Relaxed structures: P63/mmc BN(0001) on F-43m CdSe(110)

10 cells of BN(0001) on 2 of CdSe(110), with [1-100] along [1-10]; the film is strained by −0.3% and −2.3% in the plane and −0.6% along its normal. The learned potential PET-MAD placed the film on the substrate, for up to three pairs of terminations. DFT then relaxed up to 6 Å on each side of the interface, with the rest of the substrate held and the rest of the film rigid, and the same atoms of each slab alone.

The strained slab of P63/mmc BN(0001) alone (60 B and 60 N atoms), relaxed in r2SCAN+rVV10:
120
Lattice="4.3211 0 0 0 12.2218 0 0 0 30.24" pbc="T T F"
N 1.556 10.002 6.729
B 0.831 11.233 6.725
N 3.716 11.233 6.7
N 1.556 0.239 6.794
B 2.992 0.237 6.812
B 2.991 10.004 6.752
B 0.831 8.781 6.883
N 3.716 8.78 6.869
B 0.832 1.455 6.981
N 3.717 1.456 6.975
N 1.556 7.566 7.068
B 2.992 7.565 7.067
N 1.557 2.67 7.173
B 2.993 2.671 7.166
B 0.832 6.348 7.236
N 3.717 6.349 7.248
B 0.832 3.893 7.297
N 3.718 3.892 7.313
N 1.557 5.122 7.341
B 2.992 5.122 7.324
N 2.992 0.263 10.25
B 1.558 10.037 10.208
N 2.992 10.036 10.193
N 0.832 11.262 10.176
B 3.718 11.262 10.193
B 1.558 0.262 10.259
N 0.832 8.815 10.29
B 3.719 8.815 10.296
N 0.832 1.482 10.374
B 3.719 1.482 10.372
B 1.558 7.596 10.413
N 2.993 7.597 10.418
B 1.558 2.702 10.483
N 2.993 2.701 10.492
N 0.833 6.375 10.521
B 3.719 6.375 10.512
N 0.832 3.925 10.562
B 3.719 3.925 10.552
B 1.559 5.15 10.562
N 2.993 5.151 10.571
N 1.57 0.263 13.725
B 3.003 0.263 13.726
B 0.843 1.486 13.726
N 3.73 1.485 13.725
N 1.57 2.707 13.725
B 3.003 2.708 13.726
B 0.843 3.93 13.726
N 3.73 3.93 13.725
N 1.57 5.152 13.725
B 3.003 5.152 13.726
B 0.843 6.374 13.726
N 3.73 6.374 13.725
N 1.57 7.596 13.725
B 3.003 7.596 13.726
B 0.843 8.819 13.726
N 3.73 8.818 13.725
N 1.57 10.04 13.725
B 3.003 10.041 13.726
B 0.843 11.263 13.726
N 3.73 11.263 13.725
B 1.568 0.263 16.941
N 3.002 0.263 16.941
N 0.841 1.485 16.941
B 3.729 1.485 16.941
B 1.568 2.708 16.941
N 3.002 2.708 16.941
N 0.841 3.93 16.941
B 3.729 3.93 16.941
B 1.568 5.152 16.941
N 3.002 5.152 16.941
N 0.841 6.374 16.941
B 3.729 6.374 16.941
B 1.568 7.596 16.941
N 3.002 7.596 16.941
N 0.841 8.818 16.941
B 3.729 8.819 16.941
B 1.568 10.041 16.941
N 3.002 10.041 16.941
N 0.841 11.263 16.941
B 3.729 11.263 16.941
N 1.576 0.248 20.254
B 3.01 0.248 20.255
B 0.849 1.47 20.255
N 3.736 1.47 20.254
N 1.576 2.692 20.254
B 3.01 2.692 20.255
B 0.849 3.914 20.255
N 3.736 3.914 20.254
N 1.576 5.136 20.254
B 3.01 5.137 20.255
B 0.849 6.359 20.255
N 3.736 6.359 20.254
N 1.576 7.581 20.254
B 3.01 7.581 20.255
B 0.849 8.803 20.255
N 3.736 8.803 20.254
N 1.576 10.025 20.254
B 3.01 10.025 20.255
B 0.849 11.247 20.255
N 3.736 11.247 20.254
B 1.567 0.259 23.572
N 3.001 0.259 23.571
N 0.84 1.481 23.571
B 3.727 1.481 23.572
B 1.567 2.703 23.572
N 3.001 2.703 23.571
N 0.84 3.926 23.571
B 3.727 3.926 23.572
B 1.567 5.148 23.572
N 3.001 5.148 23.571
N 0.84 6.37 23.571
B 3.727 6.37 23.572
B 1.567 7.592 23.572
N 3.001 7.592 23.571
N 0.84 8.814 23.571
B 3.727 8.814 23.572
B 1.567 10.037 23.572
N 3.001 10.037 23.571
N 0.84 11.259 23.571
B 3.727 11.259 23.572
